Relaxed structures: Cmc21 Si2N2O(100) on P63/mmc CuAlO2(11-20)

2 cells of Si2N2O(100) on 1 of CuAlO2(11-20), with [001] along [1-100]; the film is strained by +2.9% and +1.2% in the plane and −1.0% along its normal. The learned potential PET-MAD placed the film on the substrate, for up to three pairs of terminations. DFT then relaxed up to 6 Å on each side of the interface, with the rest of the substrate held and the rest of the film rigid, and the same atoms of each slab alone.

The interface (26 Al, 26 Cu, 40 N, 72 O and 40 Si atoms), relaxed in r2SCAN+rVV10:
204
Lattice="4.9078 0 0 0 11.297 0 0 0 53.76" pbc="T T F"
O 3.458 0.955 6.608
O 3.457 4.684 6.613
O 1.452 6.603 6.61
O 1.451 10.332 6.615
Cu 3.478 2.82 6.678
Cu 1.434 8.467 6.681
Al 0 5.644 6.866
Al 0.001 11.294 6.867
Al 2.454 5.647 7.946
Al 2.454 11.295 7.945
O 0.875 0.986 8.099
Cu 0.852 2.822 8.15
O 0.873 4.658 8.102
O 4.035 6.635 8.099
O 4.035 10.308 8.1
Cu 4.055 8.471 8.15
Al 4.907 -0.001 9.543
O 3.286 0.959 9.478
Cu 3.289 2.823 9.488
O 3.285 4.687 9.479
Al 4.907 5.649 9.544
O 1.622 6.607 9.478
Cu 1.621 8.473 9.488
O 1.622 10.338 9.478
Al 2.454 0 10.893
O 0.822 0.966 10.926
Cu 0.823 2.824 10.926
O 0.821 4.681 10.927
Al 2.454 5.649 10.893
O 4.088 6.616 10.927
Cu 4.088 8.473 10.926
O 4.087 10.33 10.926
Al 0 0 12.336
O 3.272 0.963 12.336
Cu 3.272 2.824 12.336
O 3.272 4.686 12.336
Al 0 5.649 12.336
O 1.636 6.611 12.336
Cu 1.636 8.473 12.336
O 1.636 10.334 12.336
Al 2.454 0 13.753
O 0.818 0.963 13.753
Cu 0.818 2.824 13.753
O 0.818 4.686 13.753
Al 2.454 5.649 13.753
O 4.09 6.611 13.753
Cu 4.09 8.473 13.753
O 4.09 10.334 13.753
Al 0 0 15.17
O 3.272 0.963 15.17
Cu 3.272 2.824 15.17
O 3.272 4.686 15.17
Al 0 5.649 15.17
O 1.636 6.611 15.17
Cu 1.636 8.473 15.17
O 1.636 10.334 15.17
Al 2.454 0 16.587
O 0.818 0.963 16.587
Cu 0.818 2.824 16.587
O 0.818 4.686 16.587
Al 2.454 5.649 16.587
O 4.09 6.611 16.587
Cu 4.09 8.473 16.587
O 4.09 10.334 16.587
Al 0 0 18.003
O 3.272 0.963 18.003
Cu 3.272 2.824 18.003
O 3.272 4.686 18.003
Al 0 5.649 18.003
O 1.636 6.611 18.003
Cu 1.636 8.473 18.003
O 1.636 10.334 18.003
Cu 0.816 2.807 19.448
O 0.796 4.676 19.426
Al 2.431 5.632 19.397
O 4.063 6.608 19.449
Cu 4.083 8.473 19.438
O 4.104 10.33 19.39
Al 2.477 11.279 19.409
O 0.839 0.951 19.463
Cu 3.281 2.746 20.816
O 3.246 4.616 20.751
Al 4.845 5.633 20.842
O 1.651 10.253 20.755
O 3.31 0.895 20.917
O 1.587 6.538 20.912
Cu 1.61 8.397 20.852
Al 0.048 11.228 20.897
O 4.167 10.184 22.139
Al 2.57 10.961 22.146
Cu 0.865 2.752 22.2
Al 2.385 5.421 22.163
O 0.71 4.652 22.294
Cu 4.066 8.364 22.318
O 0.927 0.897 22.364
O 3.958 6.483 22.381
O 3.021 4.399 23.437
Al 4.517 5.242 23.633
O 1.946 10.292 23.622
Al 0.814 0.213 24.071
Cu 2.068 8.587 24.182
Cu 2.41 2.926 24.266
O 2.143 6.974 24.95
O 1.753 1.418 25.064
O 4.471 10.935 25.071
O 0.035 5.003 25.226
Si 1.91 6.891 26.557
Si 1.829 1.256 26.733
Si 4.404 5.282 26.726
Si 4.305 10.953 26.678
N 2.699 5.386 27.041
N 0.242 6.803 27.087
N 2.625 11.055 27.074
N 0.186 1.127 27.191
N 2.661 2.592 27.45
N 2.658 8.228 27.433
N 0.185 9.61 27.458
N 0.206 3.963 27.604
Si 4.324 2.46 27.937
Si 1.901 4.108 27.902
Si 4.33 8.1 27.879
Si 1.862 9.715 27.881
O 4.477 2.155 29.511
O 2.128 4.35 29.492
O 4.496 7.852 29.48
O 2.054 9.979 29.476
Si 4.284 2.454 31.073
Si 1.831 4.095 31.072
Si 4.284 8.102 31.073
Si 1.831 9.743 31.072
N 0.144 3.973 31.449
N 0.144 9.622 31.449
N 2.6 2.577 31.454
N 2.6 8.225 31.454
N 0.144 1.147 31.921
N 2.599 5.401 31.918
N 0.144 6.796 31.921
N 2.599 11.05 31.918
Si 1.83 1.271 32.299
Si 4.284 5.277 32.3
Si 1.83 6.919 32.299
Si 4.284 10.926 32.3
O 2.061 1.55 33.882
O 4.513 4.995 33.883
O 2.061 7.198 33.882
O 4.513 10.643 33.883
Si 1.831 1.27 35.465
Si 4.284 5.278 35.466
Si 1.831 6.919 35.465
Si 4.284 10.927 35.466
N 0.144 1.149 35.842
N 2.6 5.401 35.847
N 0.144 6.797 35.842
N 2.6 11.05 35.847
N 2.599 2.577 36.311
N 0.144 3.972 36.313
N 2.599 8.226 36.311
N 0.144 9.62 36.313
Si 4.284 2.453 36.693
Si 1.83 4.095 36.692
Si 4.284 8.101 36.693
Si 1.83 9.743 36.692
O 4.513 2.171 38.276
O 2.061 4.374 38.275
O 4.513 7.819 38.276
O 2.061 10.022 38.275
Si 4.284 2.454 39.859
Si 1.831 4.095 39.858
Si 4.284 8.102 39.859
Si 1.831 9.743 39.858
N 2.6 2.577 40.24
N 0.144 3.973 40.235
N 2.6 8.225 40.24
N 0.144 9.622 40.235
N 0.144 1.147 40.706
N 2.599 5.401 40.704
N 0.144 6.796 40.706
N 2.599 11.05 40.704
Si 1.83 1.271 41.085
Si 4.284 5.277 41.086
Si 1.83 6.919 41.085
Si 4.284 10.926 41.086
O 2.028 1.531 42.67
O 4.532 5.038 42.673
O 2.028 7.18 42.67
O 4.532 10.686 42.673
Si 1.89 1.209 44.257
Si 4.297 5.256 44.267
Si 1.89 6.858 44.257
Si 4.297 10.905 44.267
N 2.631 5.364 44.616
N 2.631 11.012 44.616
N 0.203 1.114 44.688
N 0.203 6.762 44.688
N 2.654 2.558 45.023
N 2.654 8.206 45.023
Si 4.301 2.519 45.083
N 0.217 3.956 45.058
Si 4.301 8.168 45.083
N 0.217 9.604 45.058
Si 1.913 4.109 45.677
Si 1.913 9.758 45.677
O 2.127 4.249 47.175
O 2.127 9.897 47.175

The strained slab of Cmc21 Si2N2O(100) alone (40 N, 20 O and 40 Si atoms), relaxed in r2SCAN+rVV10:
100
Lattice="4.9078 0 0 0 11.297 0 0 0 35.84" pbc="T T F"
O 4.532 5.105 6.833
O 4.533 10.754 6.834
Si 4.322 5.271 8.323
Si 4.322 10.919 8.324
Si 1.803 1.214 8.909
Si 1.802 6.863 8.909
N 0.156 1.176 8.973
N 2.631 5.431 8.955
N 0.156 6.824 8.973
N 2.631 11.079 8.955
N 2.619 2.622 9.306
N 2.619 8.271 9.306
N 0.138 4.02 9.399
N 0.138 9.668 9.399
Si 4.304 2.522 9.745
Si 1.805 4.125 9.735
Si 4.304 8.17 9.745
Si 1.805 9.774 9.735
O 4.445 2.185 11.331
O 2.054 4.344 11.329
O 4.445 7.834 11.331
O 2.054 9.992 11.329
Si 4.245 2.459 12.914
Si 1.792 4.1 12.913
Si 4.245 8.107 12.914
Si 1.792 9.748 12.913
N 2.561 2.582 13.295
N 0.105 3.978 13.29
N 2.561 8.231 13.295
N 0.105 9.627 13.29
N 0.105 1.153 13.762
N 2.56 5.407 13.759
N 0.105 6.801 13.762
N 2.56 11.055 13.759
Si 1.791 1.276 14.14
Si 4.245 5.282 14.141
Si 1.791 6.924 14.14
Si 4.245 10.931 14.141
O 2.022 1.555 15.723
O 4.473 5 15.724
O 2.022 7.203 15.723
O 4.473 10.649 15.724
Si 1.792 1.276 17.306
Si 4.245 5.283 17.307
Si 1.792 6.924 17.306
Si 4.245 10.932 17.307
N 0.105 1.154 17.683
N 2.561 5.407 17.688
N 0.105 6.803 17.683
N 2.561 11.055 17.688
N 2.56 2.582 18.152
N 0.105 3.977 18.155
N 2.56 8.231 18.152
N 0.105 9.625 18.155
Si 4.245 2.458 18.534
Si 1.791 4.1 18.533
Si 4.245 8.107 18.534
Si 1.791 9.749 18.533
O 4.473 2.176 20.117
O 2.022 4.379 20.116
O 4.473 7.825 20.117
O 2.022 10.028 20.116
Si 4.245 2.459 21.7
Si 1.792 4.1 21.699
Si 4.245 8.107 21.7
Si 1.792 9.748 21.699
N 2.561 2.582 22.081
N 0.105 3.978 22.076
N 2.561 8.231 22.081
N 0.105 9.627 22.076
N 0.105 1.153 22.547
N 2.56 5.407 22.545
N 0.105 6.801 22.547
N 2.56 11.055 22.545
Si 1.791 1.276 22.926
Si 4.245 5.282 22.927
Si 1.791 6.924 22.926
Si 4.245 10.931 22.927
O 1.989 1.536 24.511
O 4.493 5.043 24.514
O 1.989 7.185 24.511
O 4.493 10.691 24.514
Si 1.851 1.214 26.098
Si 4.258 5.262 26.108
Si 1.851 6.863 26.098
Si 4.258 10.91 26.108
N 0.164 1.119 26.529
N 2.592 5.369 26.457
N 0.164 6.767 26.529
N 2.592 11.018 26.457
Si 4.262 2.525 26.924
N 2.615 2.563 26.864
N 0.178 3.961 26.899
N 2.615 8.211 26.864
Si 4.262 8.173 26.924
N 0.178 9.61 26.899
Si 1.874 4.114 27.518
Si 1.874 9.763 27.518
O 2.088 4.254 29.016
O 2.088 9.903 29.016
